Relaxed structures from a DFT study of Sn on Ga's site at the antiphase boundary on (110) in GaP (F-43m); after sliding sideways from the ideal structure

They can include metastable forms, forms that only their symmetry keeps from distorting, and reference structures, such as a clean host or a free molecule. Many lattices were held, and may come from another functional. Learned potentials proposed many of the starting structures, and made any amorphous part.

A periodic cell with the fault and a point defect at one site (107 Ga, 108 P and 1 Sn atoms, charge +1), relaxed in r2SCAN:
216
Lattice="0 10.9329 0 -11.5961 0 0 0 0 34.8195" pbc="T T T"
P -7.731 4.305 0.939
P -3.865 4.305 0.939
P 0 4.304 0.938
P -7.731 9.771 0.939
P -3.866 9.771 0.939
P 0 9.771 0.939
Ga -9.664 2.941 0.954
Ga -5.798 2.942 0.954
Ga -1.933 2.941 0.954
Ga -9.664 8.408 0.954
Ga -5.798 8.408 0.954
Ga -1.933 8.408 0.954
Ga -7.731 0.209 2.856
Ga -3.866 0.209 2.856
Ga 0 0.209 2.856
P -9.664 1.572 2.898
P -5.798 1.573 2.898
P -1.933 1.572 2.898
Ga -7.731 5.675 2.856
Ga -3.866 5.675 2.856
Ga 0 5.675 2.854
P -9.664 7.039 2.898
P -5.798 7.039 2.898
P -1.933 7.039 2.898
Ga -9.664 2.958 4.826
Ga -5.799 2.959 4.827
Ga -1.933 2.958 4.826
P -7.731 4.316 4.778
P -3.866 4.316 4.778
P 0 4.315 4.775
Ga -9.664 8.425 4.827
Ga -5.799 8.424 4.827
Ga -1.934 8.425 4.826
P -7.731 9.782 4.778
P -3.866 9.782 4.778
P -0.001 9.782 4.778
P -9.664 1.504 6.747
P -5.799 1.505 6.748
P -1.934 1.504 6.747
P -9.664 6.972 6.748
P -5.799 6.971 6.748
P -1.934 6.972 6.748
Ga -7.731 0.089 6.782
Ga -3.867 0.089 6.782
Ga -0.001 0.089 6.783
Ga -7.732 5.556 6.782
Ga -3.866 5.556 6.782
Ga -0.001 5.558 6.777
Ga -7.732 4.009 8.624
Ga -3.866 4.009 8.624
Ga -0.001 4.007 8.614
Ga -7.73 9.476 8.624
Ga -3.868 9.475 8.624
Ga -0.001 9.475 8.625
P -9.664 2.592 8.669
P -5.799 2.594 8.67
P -1.934 2.592 8.669
P -9.663 8.06 8.671
P -5.799 8.057 8.672
P -1.934 8.059 8.671
Ga -9.663 1.136 10.575
Ga -5.799 1.144 10.579
Ga -1.935 1.136 10.575
P -7.732 5.245 10.642
P -3.866 5.245 10.642
P -0.001 5.252 10.627
Ga -9.66 6.606 10.579
Ga -5.799 6.603 10.58
Ga -1.938 6.606 10.579
P -7.728 10.716 10.639
P -3.869 10.716 10.639
P -0.001 10.715 10.642
P -9.658 2.521 12.522
P -5.799 2.523 12.527
P -1.94 2.521 12.522
Ga -0.001 3.869 12.514
P -9.658 8 12.516
P -5.799 7.984 12.522
P -1.939 8 12.516
Ga -7.726 3.893 12.559
Ga -3.871 3.893 12.559
Ga -7.721 9.359 12.552
Ga -3.876 9.359 12.552
Ga -0.001 9.359 12.557
Ga -9.653 1.125 14.433
Ga -1.944 1.125 14.434
P 0 5.332 14.389
Ga -5.798 1.164 14.468
P -7.726 5.26 14.49
P -3.871 5.26 14.49
Ga -5.799 6.637 14.473
Ga -9.623 6.664 14.466
Ga -1.974 6.664 14.466
P -7.718 10.713 14.489
P -3.879 10.713 14.489
P -0.001 10.718 14.494
P -9.563 2.448 16.426
P -2.033 2.448 16.426
P -5.799 2.516 16.426
Ga -7.693 3.921 16.426
Ga -3.904 3.921 16.426
Sn 0 3.897 16.425
P -9.661 7.998 16.426
P -5.798 7.989 16.426
P -1.935 7.998 16.426
Ga -7.724 9.364 16.426
Ga -3.873 9.364 16.426
Ga 0 9.363 16.426
Ga -9.653 1.126 18.419
Ga -1.943 1.126 18.419
Ga -5.798 1.165 18.385
P -7.726 5.26 18.362
P -3.87 5.26 18.362
Ga -5.798 6.637 18.379
Ga -9.623 6.665 18.387
Ga -1.973 6.664 18.387
P -7.718 10.714 18.362
P -3.878 10.714 18.363
P 0 10.718 18.358
P 0 5.333 18.462
P -9.657 2.522 20.33
P -5.798 2.524 20.325
P -1.939 2.522 20.33
Ga -7.726 3.894 20.293
Ga -3.87 3.894 20.293
Ga 0 3.87 20.338
P -9.657 8.002 20.337
P -5.798 7.985 20.33
P -1.938 8.001 20.336
Ga -7.72 9.361 20.3
Ga -3.876 9.36 20.3
Ga 0 9.36 20.295
P -7.73 5.246 22.21
P -3.865 5.246 22.21
P 0 5.253 22.225
P -7.727 10.717 22.213
P -3.868 10.717 22.213
P 0 10.715 22.21
Ga -9.662 1.137 22.278
Ga -5.798 1.145 22.273
Ga -1.934 1.137 22.278
Ga -9.658 6.607 22.274
Ga -5.798 6.604 22.273
Ga -1.937 6.607 22.274
P -9.663 2.593 24.183
P -5.798 2.595 24.182
P -1.932 2.593 24.183
Ga -7.731 4.01 24.228
Ga -3.865 4.01 24.228
Ga 0 4.008 24.238
P -9.662 8.061 24.182
P -5.798 8.058 24.181
P -1.933 8.06 24.181
Ga -7.729 9.477 24.228
Ga -3.867 9.476 24.228
Ga 0 9.476 24.227
Ga -7.73 0.09 26.071
Ga -3.866 0.09 26.07
Ga 0 0.09 26.07
P -9.663 1.505 26.105
P -5.798 1.506 26.104
P -1.933 1.505 26.106
Ga -7.73 5.557 26.07
Ga -3.865 5.557 26.07
Ga 0.001 5.559 26.075
P -9.663 6.973 26.104
P -5.797 6.972 26.104
P -1.932 6.973 26.104
Ga -9.663 2.959 28.026
Ga -5.798 2.959 28.026
Ga -1.932 2.959 28.026
Ga -9.663 8.426 28.026
Ga -5.798 8.425 28.026
Ga -1.933 8.426 28.026
P -7.73 4.317 28.074
P -3.865 4.317 28.074
P 0 4.316 28.077
P -7.73 9.783 28.075
P -3.865 9.783 28.075
P 0 9.783 28.074
Ga -7.73 0.209 29.998
Ga -3.865 0.209 29.998
Ga 0 0.209 29.997
P -9.663 1.573 29.954
P -5.798 1.573 29.954
P -1.933 1.573 29.954
Ga -7.731 5.676 29.997
Ga -3.865 5.676 29.997
Ga 0 5.676 29.999
P -9.663 7.04 29.954
P -5.798 7.04 29.954
P -1.932 7.04 29.954
Ga -9.663 2.942 31.898
Ga -5.798 2.942 31.898
Ga -1.933 2.942 31.899
P -7.731 4.305 31.914
P -3.865 4.305 31.914
P 0 4.305 31.914
Ga -9.663 8.408 31.898
Ga -5.798 8.408 31.898
Ga -1.933 8.408 31.898
P -7.731 9.771 31.914
P -3.865 9.771 31.914
P 0 9.772 31.914
Ga -7.731 0.208 33.836
Ga -3.866 0.208 33.836
Ga 0 0.208 33.836
P -9.663 1.573 33.836
P -5.798 1.573 33.836
P -1.933 1.573 33.836
Ga -7.731 5.675 33.836
Ga -3.865 5.675 33.836
Ga 0 5.675 33.836
P -9.663 7.04 33.836
P -5.798 7.04 33.836
P -1.933 7.04 33.836
